Relaxed crystal structures

K2HgSnSe4 (I-42m), relaxed in r2SCAN+rVV10:
{"group": "I-42m", "cell": {"a": 8.007, "c": 6.994}, "sites": [["K", "4c", 0, 0.5, 0], ["Hg", "2a", 0, 0, 0], ["Sn", "2b", 0, 0, 0.5], ["Se", "8i", 0.1743, 0.1743, 0.2685]]}

Li2SnSiS4 (I-42m), relaxed in r2SCAN+rVV10:
{"group": "I-42m", "cell": {"a": 6.432, "c": 7.58}, "sites": [["Li", "4d", 0, 0.5, 0.25], ["Sn", "2a", 0, 0, 0], ["Si", "2b", 0, 0, 0.5], ["S", "8i", 0.1923, 0.1923, 0.3402]]}

Li2ZnSnS4 (Pc), relaxed in r2SCAN+rVV10:
{"group": "Pc", "cell": {"a": 6.36, "b": 6.699, "c": 10.155, "beta": 128.74}, "sites": [["Li", "2a", 0, 0.1635, 0], ["Li", "2a", 0.2533, 0.3342, 0.7538], ["Zn", "2a", 0.7475, 0.3269, 0.2507], ["Sn", "2a", 0.4988, 0.1718, 0.5024], ["S", "2a", 0.1152, 0.1791, 0.4973], ["S", "2a", 0.3813, 0.328, 0.2519], ["S", "2a", 0.6267, 0.1672, 0.0081], ["S", "2a", 0.8683, 0.344, 0.7498]]}

Li2CdSnS4 (Pmn21), relaxed in r2SCAN+rVV10:
{"group": "Pmn2_1", "cell": {"a": 7.969, "b": 6.932, "c": 6.503}, "sites": [["Li", "4b", 0.2483, 0.1683, 0], ["Cd", "2a", 0, 0.3411, 0.4995], ["Sn", "2a", 0, 0.6703, 0.9975], ["S", "2a", 0, 0.3403, 0.1078], ["S", "2a", 0, 0.6861, 0.6285], ["S", "4b", 0.2412, 0.8386, 0.1272]]}

Na2CdSnS4 (I-4), relaxed in r2SCAN+rVV10:
{"group": "I-4", "cell": {"a": 6.538, "c": 9.685}, "sites": [["Na", "2a", 0, 0, 0], ["Na", "2c", 0, 0.5, 0.25], ["Cd", "2b", 0, 0, 0.5], ["Sn", "2d", 0, 0.5, 0.75], ["S", "8g", 0.2122, 0.2657, 0.6243]]}

Ag2ZnSnS4 (I-42m), relaxed in r2SCAN+rVV10:
{"group": "I-42m", "cell": {"a": 5.446, "c": 12.168}, "sites": [["Ag", "4d", 0, 0.5, 0.25], ["Zn", "2a", 0, 0, 0], ["Sn", "2b", 0, 0, 0.5], ["S", "8i", 0.2437, 0.2437, 0.115]]}

BaAg2SnS4 (I222), relaxed in r2SCAN+rVV10:
{"group": "I222", "cell": {"a": 6.854, "b": 7.139, "c": 8.085}, "sites": [["Ag", "4i", 0, 0, 0.312], ["Ba", "2b", 0.5, 0, 0], ["Sn", "2d", 0, 0.5, 0], ["S", "8k", 0.2027, 0.305, 0.1704]]}

Tl2HgSnSe4 (I-42m), relaxed in r2SCAN+rVV10:
{"group": "I-42m", "cell": {"a": 8.029, "c": 6.931}, "sites": [["Tl", "4c", 0, 0.5, 0], ["Hg", "2a", 0, 0, 0], ["Sn", "2b", 0, 0, 0.5], ["Se", "8i", 0.1749, 0.1749, 0.2681]]}

Tl2CdSnTe4 (I-42m), relaxed in r2SCAN+rVV10:
{"group": "I-42m", "cell": {"a": 8.507, "c": 7.221}, "sites": [["Tl", "4c", 0, 0.5, 0], ["Cd", "2a", 0, 0, 0], ["Sn", "2b", 0, 0, 0.5], ["Te", "8i", 0.1807, 0.1807, 0.2595]]}

ZnS (P63mc), relaxed in r2SCAN+rVV10:
{"group": "P6_3mc", "cell": {"a": 3.791, "c": 6.224}, "sites": [["Zn", "2b", "1/3", "2/3", 0], ["S", "2b", "1/3", "2/3", 0.374]]}
